Relaxed surfaces of Ni4Ga3CdPb (P4/nmm)

Miller indices refer to the conventional cell with roughly a = 4.2 Å, c = 14.7 Å. A slab's termination, or an adsorbate's site, needn't be the most stable one. Unless it was free, the lattice is the bulk crystal's, which may come from another functional.

A (001) slab (2 Cd, 6 Ga, 8 Ni and 2 Pb atoms), relaxed in RPBE:
18
Lattice="4.3418 0 0 0 4.3418 0 0 0 26.6832" pbc="T T F"
Pb 3.256 3.256 7.063
Cd 1.085 1.085 7.616
Ni 3.256 1.085 9.305
Ni 1.085 3.256 9.305
Ga 3.256 3.256 10.475
Ga 1.085 1.085 10.585
Ni 3.256 1.085 11.994
Ni 1.085 3.256 11.994
Ga 3.256 3.256 13.313
Ga 1.085 1.085 13.37
Ni 3.256 1.085 14.689
Ni 1.085 3.256 14.689
Ga 3.256 3.256 16.098
Ga 1.085 1.085 16.208
Ni 3.256 1.085 17.378
Ni 1.085 3.256 17.378
Cd 3.256 3.256 19.067
Pb 1.085 1.085 19.62

A (001) slab with H added as an adsorbate (4 Cd, 12 Ga, 1 H, 16 Ni and 4 Pb atoms), relaxed in RPBE with the first 20 atoms held:
37
Lattice="4.3418 4.3418 0 -4.3418 4.3418 0 0 0 26.6832" pbc="T T F"
Pb -1.085 3.256 5.813
Pb 3.256 3.256 5.813
Cd 1.085 1.085 6.366
Cd 1.085 5.427 6.366
Ni -1.085 1.085 8.055
Ni -3.256 3.256 8.055
Ni 1.085 3.256 8.055
Ni -1.085 5.427 8.055
Ga -1.085 3.256 9.225
Ga 3.256 3.256 9.225
Ga 1.085 1.085 9.335
Ga 1.085 5.427 9.335
Ni -1.085 1.085 10.744
Ni -3.256 3.256 10.744
Ni 1.085 3.256 10.744
Ni -1.085 5.427 10.744
Ga 1.085 1.085 12.12
Ga -1.085 3.256 12.063
Ga 3.256 3.256 12.063
Ga 1.085 5.427 12.12
Ni -1.066 1.071 13.441
Ni -3.27 3.275 13.441
Ni 1.066 3.262 13.433
Ni -1.08 5.408 13.433
Ga -1.113 3.229 14.874
Ga 3.226 3.226 14.874
Ga 1.139 5.481 14.935
Ga 1.127 1.127 14.978
Ni 1.058 3.345 16.108
Ni 3.312 5.342 16.139
Ni -0.997 5.4 16.108
Ni 1 7.654 16.139
Cd -1.123 3.219 17.783
Cd 3.053 3.053 17.935
Pb 1.066 5.408 18.29
Pb 0.866 0.866 18.412
H 3.598 3.598 19.573

A (001) slab with H added as an adsorbate (4 Cd, 12 Ga, 1 H, 16 Ni and 4 Pb atoms), relaxed in RPBE with the first 20 atoms held:
37
Lattice="4.3418 4.3418 0 -4.3418 4.3418 0 0 0 26.6832" pbc="T T F"
Pb -1.085 3.256 5.813
Pb 3.256 3.256 5.813
Cd 1.085 1.085 6.366
Cd 1.085 5.427 6.366
Ni -1.085 1.085 8.055
Ni -3.256 3.256 8.055
Ni 1.085 3.256 8.055
Ni -1.085 5.427 8.055
Ga -1.085 3.256 9.225
Ga 3.256 3.256 9.225
Ga 1.085 1.085 9.335
Ga 1.085 5.427 9.335
Ni -1.085 1.085 10.744
Ni -3.256 3.256 10.744
Ni 1.085 3.256 10.744
Ni -1.085 5.427 10.744
Ga 1.085 1.085 12.12
Ga -1.085 3.256 12.063
Ga 3.256 3.256 12.063
Ga 1.085 5.427 12.12
Ni -1.085 1.085 13.437
Ni -3.256 3.256 13.437
Ni -1.085 5.427 13.437
Ni 1.085 3.256 13.458
Ga -1.095 3.256 14.85
Ga -1.076 7.598 14.85
Ga -3.256 5.417 14.953
Ga 1.085 5.438 14.953
Ni -1.085 1.085 16.122
Ni -3.256 3.256 16.131
Ni 1.085 3.256 16.125
Ni -1.085 5.427 16.122
H 1.085 3.256 17.687
Cd -1.088 3.256 17.816
Cd -1.083 7.598 17.816
Pb -3.256 5.302 18.433
Pb 1.085 5.553 18.433
